Relaxed surfaces of LaBiSe (P4/nmm)

Miller indices refer to the conventional cell with roughly a = 4.4 Å, c = 9.3 Å. A slab's termination, or an adsorbate's site, needn't be the most stable one. Unless it was free, the lattice is the bulk crystal's, which may come from another functional.

A (111) slab (10 Bi, 10 La and 10 Se atoms), relaxed in r2SCAN+rVV10:
30
Lattice="6.1508 0 0 3.0754 9.788 0 0 0 28.4637" pbc="T T F"
Se 3.075 2.707 8.06
La 6.151 2.154 8.2
Bi 4.605 8.726 8.285
Bi 7.696 8.726 8.285
Se 6.151 4.961 8.909
La 3.075 5.529 9.11
La 3.075 1.137 10.758
Se 6.151 1.758 11.049
Bi 4.616 7.857 11.218
Bi 7.686 7.857 11.218
Se 3.075 4.072 11.719
La 6.151 4.693 11.925
La 6.151 0.241 13.675
Se 3.075 0.848 13.845
Bi 4.607 6.889 14.232
Bi 7.694 6.889 14.232
Se 6.151 3.142 14.618
La 3.075 3.75 14.789
La 6.151 9.086 16.539
Se 3.075 9.707 16.745
Bi 4.616 5.921 17.246
Bi 7.686 5.921 17.246
Se 3.075 2.232 17.415
La 6.151 2.853 17.706
La 3.075 8.25 19.354
Se 6.151 8.817 19.554
Bi 4.605 5.052 20.179
Bi 7.696 5.052 20.179
La 3.075 1.836 20.264
Se 6.151 1.284 20.404

A (111) slab with La2Se2 beyond the crystal's formula (14 Bi, 16 La and 16 Se atoms), relaxed in r2SCAN+rVV10:
46
Lattice="10.2598 0 0 -3.6874 11.7359 0 0 0 25.5441" pbc="T T F"
Se 1.678 3.816 8.036
Se -0.289 9.717 8.073
La 2.13 0.768 8.175
La 0.182 6.533 8.196
Bi 8.944 0.812 8.334
Bi 7.844 4.091 8.304
Bi 6.972 7.146 8.399
Se 4.793 1.571 8.888
Se 2.885 7.464 8.856
La 4.395 4.66 9.108
La 2.475 10.521 9.129
La 0.161 3.269 10.707
La -1.662 9.13 10.783
Se 1.724 0.52 11.011
Se -0.139 6.399 11.043
Bi 8.003 0.878 11.163
Bi 7.069 3.807 11.211
Bi 6.122 6.774 11.24
Bi 5.161 9.674 11.347
Se 2.968 4.172 11.718
Se 1.117 10.037 11.716
La 4.52 1.454 11.895
La 2.675 7.292 11.892
La -1.635 5.9 13.649
La 0.21 0.061 13.653
Se -0.083 3.181 13.826
Se -1.92 9.053 13.828
Bi 4.297 9.415 14.197
Bi 7.023 0.58 14.304
Bi 6.076 3.547 14.333
Bi 5.142 6.476 14.381
Se 3.024 0.955 14.501
Se 1.161 6.834 14.533
La 2.724 4.084 14.837
La 0.86 9.96 14.762
La 8.75 2.694 16.436
La 6.982 8.568 16.415
Se 8.352 5.783 16.656
Se 6.573 11.626 16.688
Bi 6.173 0.207 17.145
Bi 5.3 3.263 17.24
Bi 4.201 6.542 17.21
La 2.703 0.821 17.348
La 0.755 6.586 17.369
Se 1.207 3.538 17.508
Se -0.514 9.373 17.471

A (111) slab with La6Se8 beyond the crystal's formula (12 Bi, 18 La and 20 Se atoms), relaxed in r2SCAN+rVV10:
50
Lattice="10.2598 0 0 -3.6874 11.7359 0 0 0 28.4637" pbc="T T F"
La 2.344 0.677 8.214
Se 1.497 3.446 8.179
Se -0.489 9.644 8.229
Se 4.96 1.448 8.797
Se 2.936 7.317 8.933
La 4.043 4.613 9.166
La 2.267 10.187 9.195
La 0.172 3.405 10.832
Bi 7.01 3.856 10.802
La -1.608 9.026 10.892
Bi 5.227 9.705 10.931
Se 1.678 0.524 10.978
Se -0.187 6.386 11.074
Bi 7.875 0.869 11.395
Bi 6.012 6.713 11.483
Se 2.94 4.133 11.774
Se 1.093 10.002 11.819
La 4.519 1.407 11.938
La 2.615 7.246 11.966
La 0.191 0.069 13.607
La -1.634 5.939 13.642
Se -0.108 3.186 13.827
Se -1.952 9.069 13.921
Bi 6.174 3.556 14.023
Bi 4.31 9.4 14.083
Bi 6.991 0.598 14.38
Bi 5.127 6.442 14.441
Se 2.993 0.929 14.543
Se 1.149 6.812 14.637
La 2.676 4.059 14.822
La 0.85 9.929 14.857
La 8.686 2.752 16.498
La 6.782 8.591 16.525
Se 6.521 11.732 16.645
Se 8.361 5.865 16.69
Bi 5.289 3.285 16.98
Bi 3.426 9.129 17.068
Se 1.228 3.612 17.39
Bi 6.074 0.293 17.533
Se -0.637 9.474 17.486
La 2.649 0.972 17.571
La 0.87 6.593 17.632
Bi 4.291 6.142 17.661
La 7.258 5.385 19.298
La 5.347 11.547 19.269
Se 8.365 2.681 19.531
Se 6.341 8.55 19.667
Se 1.53 0.354 20.234
La -1.303 9.321 20.25
Se -0.455 6.552 20.285

A (111) slab with La6Se8 beyond the crystal's formula (12 Bi, 18 La and 20 Se atoms), relaxed in r2SCAN+rVV10:
50
Lattice="10.2598 0 0 -3.6874 11.7359 0 0 0 28.4637" pbc="T T F"
La 2.353 0.696 8.214
Se 1.499 3.463 8.185
Se -0.479 9.663 8.232
Se 4.964 1.479 8.798
Se 2.943 7.336 8.933
La 4.049 4.627 9.174
La 2.276 10.204 9.203
La 0.176 3.411 10.837
Bi 6.997 3.845 10.91
La -1.601 9.036 10.894
Se 1.68 0.528 10.976
Bi 5.215 9.701 11.018
Se -0.185 6.392 11.068
Bi 7.892 0.871 11.315
Bi 6.028 6.724 11.405
Se 2.942 4.14 11.78
Se 1.096 10.009 11.822
La 4.518 1.414 11.941
La 2.613 7.254 11.966
La 0.193 0.067 13.608
La -1.635 5.936 13.638
Se -0.107 3.185 13.83
Se -1.952 9.067 13.92
Bi 6.155 3.547 14.094
Bi 4.291 9.399 14.15
Bi 7.01 0.599 14.314
Bi 5.146 6.451 14.37
Se 2.994 0.931 14.543
Se 1.149 6.813 14.634
La 2.677 4.062 14.826
La 0.848 9.931 14.856
La 8.688 2.744 16.498
La 6.783 8.584 16.523
Se 6.518 11.725 16.641
Se 8.359 5.858 16.684
Bi 5.273 3.274 17.058
Bi 3.41 9.127 17.149
Bi 6.086 0.297 17.446
Se 1.226 3.606 17.396
Se -0.639 9.47 17.488
La 2.642 0.962 17.57
Bi 4.304 6.153 17.554
La 0.865 6.587 17.627
La 7.252 5.371 19.29
La 5.338 11.53 19.261
Se 8.358 2.662 19.531
Se 6.337 8.519 19.666
Se 1.521 0.335 20.232
La -1.312 9.302 20.25
Se -0.457 6.535 20.279

A (111) slab with Bi2 beyond the crystal's formula (18 Bi, 16 La and 16 Se atoms), relaxed in r2SCAN+rVV10:
50
Lattice="10.2598 0 0 -3.6874 11.7359 0 0 0 30.2382" pbc="T T F"
Bi -3.245 11.025 8.362
Bi 6.901 3.733 10.168
Bi 5.076 9.701 10.222
Se -0.116 6.357 10.432
Se 1.719 0.538 10.459
La 0.19 3.312 10.47
La -1.495 9.071 10.499
Bi 7.996 0.935 10.74
Bi 6.19 6.744 10.713
Se 2.927 4.125 11.194
Se 1.175 10.007 11.222
La 4.531 1.428 11.419
La 2.555 7.223 11.46
La 0.156 0.016 13.131
La -1.649 5.926 13.105
Se -0.151 3.173 13.342
Se -1.994 9.054 13.38
Bi 7.059 0.598 13.605
Bi 6.133 3.542 13.561
Bi 5.208 6.498 13.567
Bi 4.228 9.383 13.767
Se 2.978 0.936 14.001
Se 1.142 6.804 14.063
La 2.671 4.049 14.205
La 0.823 9.94 14.24
La 8.634 2.702 15.998
La 6.786 8.593 16.033
Se 8.316 5.839 16.175
Se 6.479 11.707 16.237
Bi 5.229 3.259 16.471
Bi 6.085 0.308 16.633
Bi 4.25 6.145 16.672
Bi 3.324 9.1 16.677
Se 1.192 3.589 16.858
Se -0.651 9.47 16.896
La 2.729 0.891 17.107
La 0.846 6.716 17.134
La 6.902 5.419 18.778
La 4.927 11.214 18.819
Se 8.282 2.636 19.016
Se 6.53 8.518 19.044
Bi 3.268 5.898 19.525
Bi 1.461 11.707 19.498
La 0.693 3.571 19.739
Se 1.166 0.368 19.78
Se -0.686 6.286 19.806
La -0.992 9.33 19.768
Bi 4.382 2.941 20.016
Bi 2.556 8.91 20.07
Bi 2.443 1.617 21.876

A (111) slab with Bi2 beyond the crystal's formula (18 Bi, 16 La and 16 Se atoms), relaxed in r2SCAN+rVV10:
50
Lattice="10.2598 0 0 -3.6874 11.7359 0 0 0 30.2382" pbc="T T F"
Bi -3.242 11.072 8.369
Bi 5.109 9.733 10.268
Se -0.124 6.356 10.41
Se 1.731 0.555 10.464
La 0.199 3.315 10.502
Bi 6.961 3.801 10.481
La -1.507 9.073 10.488
Bi 7.956 0.919 10.676
Bi 6.102 6.768 10.665
Se 2.934 4.115 11.212
Se 1.162 10.005 11.21
La 4.526 1.419 11.447
La 2.545 7.218 11.452
La 0.159 0.018 13.117
La -1.658 5.915 13.095
Se -0.14 3.17 13.367
Se -1.989 9.051 13.366
Bi 5.218 6.499 13.549
Bi 7.073 0.603 13.592
Bi 6.129 3.542 13.625
Bi 4.257 9.399 13.662
Se 2.982 0.934 14.012
Se 1.14 6.801 14.058
La 2.673 4.055 14.225
La 0.822 9.938 14.23
La 8.635 2.705 16.008
La 6.784 8.588 16.013
Se 8.317 5.842 16.18
Se 6.475 11.709 16.226
Bi 6.072 0.303 16.646
Bi 5.2 3.243 16.577
Bi 3.329 9.1 16.613
Bi 4.239 6.143 16.689
Se 1.186 3.591 16.872
Se -0.662 9.473 16.872
La 2.726 0.888 17.122
La 0.856 6.727 17.143
La 6.913 5.424 18.786
La 4.931 11.223 18.791
Se 8.296 2.637 19.028
Se 6.524 8.527 19.026
Bi 3.356 5.875 19.573
Bi 1.501 11.723 19.562
La -1.001 9.327 19.737
Se 1.154 0.352 19.774
La 0.705 3.57 19.75
Se -0.678 6.286 19.828
Bi 2.496 8.841 19.758
Bi 4.348 2.909 19.97
Bi 2.44 1.571 21.869

A (111) slab with Bi4 beyond the crystal's formula (20 Bi, 16 La and 16 Se atoms), relaxed in r2SCAN+rVV10:
52
Lattice="6.1508 0 0 0 19.5761 0 0 0 30.2382" pbc="T T F"
Bi 1.631 18.671 7.754
Bi 4.52 18.671 7.754
La 3.075 1.238 10.415
Se 3.075 11.566 10.397
Se 0 1.783 10.465
La 0 11.015 10.518
Bi 1.546 17.564 10.541
Bi 4.604 17.564 10.541
Bi 1.537 7.803 10.606
Bi 4.614 7.803 10.606
Se 3.075 4.056 11.211
Se 0 13.841 11.228
La 0 4.607 11.436
La 3.075 14.351 11.455
La 0 0.208 13.089
La 3.075 9.985 13.074
Se 3.075 0.805 13.333
Se 0 10.613 13.364
Bi 1.537 6.912 13.56
Bi 4.614 6.912 13.56
Bi 1.544 16.675 13.654
Bi 4.607 16.675 13.654
Se 0 3.125 14.069
Se 3.075 12.91 14.073
La 3.075 3.751 14.212
La 0 13.554 14.254
La 0 9.046 15.984
La 3.075 18.849 16.026
Se 3.075 9.691 16.165
Se 0 19.475 16.169
Bi 1.544 5.925 16.584
Bi 4.607 5.925 16.584
Bi 1.537 15.688 16.679
Bi 4.614 15.688 16.679
Se 3.075 2.219 16.905
Se 0 11.987 16.874
La 0 2.816 17.149
La 3.075 12.615 17.164
La 3.075 8.249 18.783
La 0 17.993 18.802
Se 0 8.759 19.01
Se 3.075 18.544 19.027
Bi 1.537 14.797 19.632
Bi 4.614 14.797 19.632
Bi 1.546 5.036 19.697
Bi 4.604 5.036 19.697
La 0 11.586 19.72
Se 0 1.241 19.774
La 3.075 1.786 19.823
Se 3.075 11.035 19.841
Bi 1.631 3.929 22.484
Bi 4.52 3.929 22.484

A (111) slab with Bi4 beyond the crystal's formula (20 Bi, 16 La and 16 Se atoms, net moment 1.1 μB), relaxed in r2SCAN+rVV10:
52
Lattice="6.1508 0 0 0 19.5761 0 0 0 28.4637" pbc="T T F"
Se 3.075 2.751 8.059
La 0 2.241 8.199
Bi 1.535 8.809 8.304
Bi 4.615 8.809 8.304
Bi 1.574 18.614 8.261
Bi 4.577 18.614 8.261
Se 0 5.016 8.948
La 3.075 5.52 9.155
La 3.075 1.151 10.772
La 0 11.031 10.905
Se 0 1.783 11.047
Se 3.075 11.594 11.037
Bi 1.545 17.555 11.097
Bi 4.606 17.555 11.097
Bi 1.534 7.882 11.227
Bi 4.617 7.882 11.227
Se 3.075 4.092 11.749
Se 0 13.842 11.766
La 0 4.707 11.972
La 3.075 14.388 11.973
La 0 0.223 13.649
La 3.075 10.038 13.665
Se 3.075 0.856 13.832
Se 0 10.61 13.845
Bi 1.538 16.679 14.185
Bi 4.613 16.679 14.185
Bi 1.537 6.887 14.278
Bi 4.614 6.887 14.278
Se 0 3.134 14.632
Se 3.075 12.957 14.619
La 3.075 3.767 14.815
La 0 13.528 14.798
La 0 9.178 16.49
La 3.075 18.86 16.492
Se 3.075 9.724 16.698
Se 0 19.474 16.714
Bi 1.541 15.685 17.237
Bi 4.61 15.685 17.237
Se 3.075 2.208 17.417
Bi 1.531 6.011 17.367
Bi 4.62 6.011 17.367
Se 0 11.973 17.427
La 3.075 12.536 17.559
La 0 2.839 17.692
La 0 18.047 19.308
Se 3.075 18.55 19.516
Bi 1.502 4.953 20.203
Bi 4.649 4.953 20.203
Bi 1.54 14.757 20.16
Bi 4.611 14.757 20.16
La 3.075 1.749 20.265
Se 0 1.239 20.405

A (111) slab (6 Bi, 6 La and 6 Se atoms), relaxed in RPBE:
18
Lattice="6.2606 0 0 3.1303 9.9706 0 0 0 22.7366" pbc="T T F"
Se 3.13 2.816 8.021
La 6.261 2.271 8.2
Bi 4.671 8.916 8.301
Bi 7.85 8.916 8.301
Se 6.261 5.097 8.924
La 3.13 5.678 9.084
La 3.13 1.188 10.744
Se 6.261 1.832 11.054
Bi 4.698 8.005 11.368
Bi 7.823 8.005 11.368
Se 3.13 4.207 11.682
La 6.261 4.851 11.993
La 6.261 0.362 13.653
Se 3.13 0.943 13.812
Bi 4.671 7.094 14.436
Bi 7.85 7.094 14.436
La 3.13 3.769 14.537
Se 6.261 3.224 14.716

A (111) slab with H added as an adsorbate (6 Bi, 1 H, 6 La and 6 Se atoms, net moment 0.3 μB), relaxed in RPBE with the first 10 atoms held:
19
Lattice="6.2606 0 0 3.1303 9.9706 0 0 0 22.7366" pbc="T T F"
Se 3.13 2.816 6.771
La 6.261 2.271 6.95
Bi 4.671 8.916 7.051
Bi 7.85 8.916 7.051
Se 6.261 5.097 7.674
La 3.13 5.678 7.834
La 3.13 1.188 9.494
Se 6.261 1.832 9.804
Bi 4.698 8.005 10.118
Bi 7.823 8.005 10.118
Se 3.108 4.195 10.46
La 6.23 4.852 10.724
La 6.321 0.389 12.389
Se 3.165 0.902 12.615
La 3.108 3.777 13.34
Bi 4.499 7.071 13.261
Se 6.237 3.204 13.399
Bi 7.627 7.036 13.509
H 7.954 5.444 14.514

A (111) slab with H added as an adsorbate (6 Bi, 1 H, 6 La and 6 Se atoms, net moment 0.3 μB), relaxed in RPBE with the first 10 atoms held:
19
Lattice="6.2606 0 0 3.1303 9.9706 0 0 0 22.7366" pbc="T T F"
Se 3.13 2.816 6.771
La 6.261 2.271 6.95
Bi 4.671 8.916 7.051
Bi 7.85 8.916 7.051
Se 6.261 5.097 7.674
La 3.13 5.678 7.834
La 3.13 1.188 9.494
Se 6.261 1.832 9.804
Bi 4.698 8.005 10.118
Bi 7.823 8.005 10.118
Se 3.139 4.203 10.448
La 6.273 4.863 10.687
La 6.209 0.346 12.399
Se 3.068 0.938 12.594
Bi 8.009 7.032 13.25
La 3.033 3.748 13.3
Se 6.143 3.288 13.436
H 4.569 8.639 13.509
Bi 4.974 6.805 13.584

A (111) slab with H added as an adsorbate (6 Bi, 1 H, 6 La and 6 Se atoms, net moment 0.4 μB), relaxed in RPBE with the first 10 atoms held:
19
Lattice="6.2606 0 0 3.1303 9.9706 0 0 0 22.7366" pbc="T T F"
Se 3.13 2.816 6.771
La 6.261 2.271 6.95
Bi 4.671 8.916 7.051
Bi 7.85 8.916 7.051
Se 6.261 5.097 7.674
La 3.13 5.678 7.834
La 3.13 1.188 9.494
Se 6.261 1.832 9.804
Bi 4.698 8.005 10.118
Bi 7.823 8.005 10.118
Se 3.124 4.183 10.436
La 6.284 4.83 10.721
La 6.21 0.373 12.365
H 4.718 5.47 12.51
Se 3.097 0.894 12.614
La 3.157 3.738 13.302
Bi 7.976 7.097 13.355
Se 6.285 3.183 13.465
Bi 4.85 7.13 13.465

A (111) slab with N added as an adsorbate (6 Bi, 6 La, 1 N and 6 Se atoms, net moment 0.3 μB), relaxed in RPBE with the first 10 atoms held:
19
Lattice="6.2606 0 0 3.1303 9.9706 0 0 0 22.7366" pbc="T T F"
Se 3.13 2.816 6.771
La 6.261 2.271 6.95
Bi 4.671 8.916 7.051
Bi 7.85 8.916 7.051
Se 6.261 5.097 7.674
La 3.13 5.678 7.834
La 3.13 1.188 9.494
Se 6.261 1.832 9.804
Bi 4.698 8.005 10.118
Bi 7.823 8.005 10.118
Se 3.121 4.197 10.499
La 6.251 4.831 10.684
La 6.218 0.455 12.384
Se 3.112 0.757 12.637
Bi 7.817 7.18 13.291
Se 6.215 3.302 13.4
La 3.049 3.729 13.49
Bi 4.681 7.524 13.751
N 3.271 5.847 14.036

A (111) slab with N added as an adsorbate (6 Bi, 6 La, 1 N and 6 Se atoms), relaxed in RPBE with the first 10 atoms held:
19
Lattice="6.2606 0 0 3.1303 9.9706 0 0 0 22.7366" pbc="T T F"
Se 3.13 2.816 6.771
La 6.261 2.271 6.95
Bi 4.671 8.916 7.051
Bi 7.85 8.916 7.051
Se 6.261 5.097 7.674
La 3.13 5.678 7.834
La 3.13 1.188 9.494
Se 6.261 1.832 9.804
Bi 4.698 8.005 10.118
Bi 7.823 8.005 10.118
Se 3.132 4.197 10.428
La 6.237 4.738 10.788
La 6.377 0.892 12.607
Se 3.246 1.025 12.616
N 6.793 3.265 12.674
Bi 4.608 7.166 13.228
Bi 7.78 7.216 13.226
La 2.721 3.788 13.391
Se 6.266 3.19 14.549

A (111) slab (6 Bi, 6 La and 6 Se atoms), relaxed in RPBE with the first 10 atoms held:
18
Lattice="6.2606 0 0 3.1303 9.9706 0 0 0 22.7366" pbc="T T F"
Se 3.13 2.816 6.771
La 6.261 2.271 6.95
Bi 4.671 8.916 7.051
Bi 7.85 8.916 7.051
Se 6.261 5.097 7.674
La 3.13 5.678 7.834
La 3.13 1.188 9.494
Se 6.261 1.832 9.804
Bi 4.698 8.005 10.118
Bi 7.823 8.005 10.118
Se 3.131 4.197 10.431
La 6.26 4.834 10.749
La 6.263 0.354 12.419
Se 3.131 0.934 12.564
Bi 4.67 7.082 13.192
Bi 7.853 7.081 13.192
La 3.131 3.763 13.289
Se 6.261 3.221 13.488
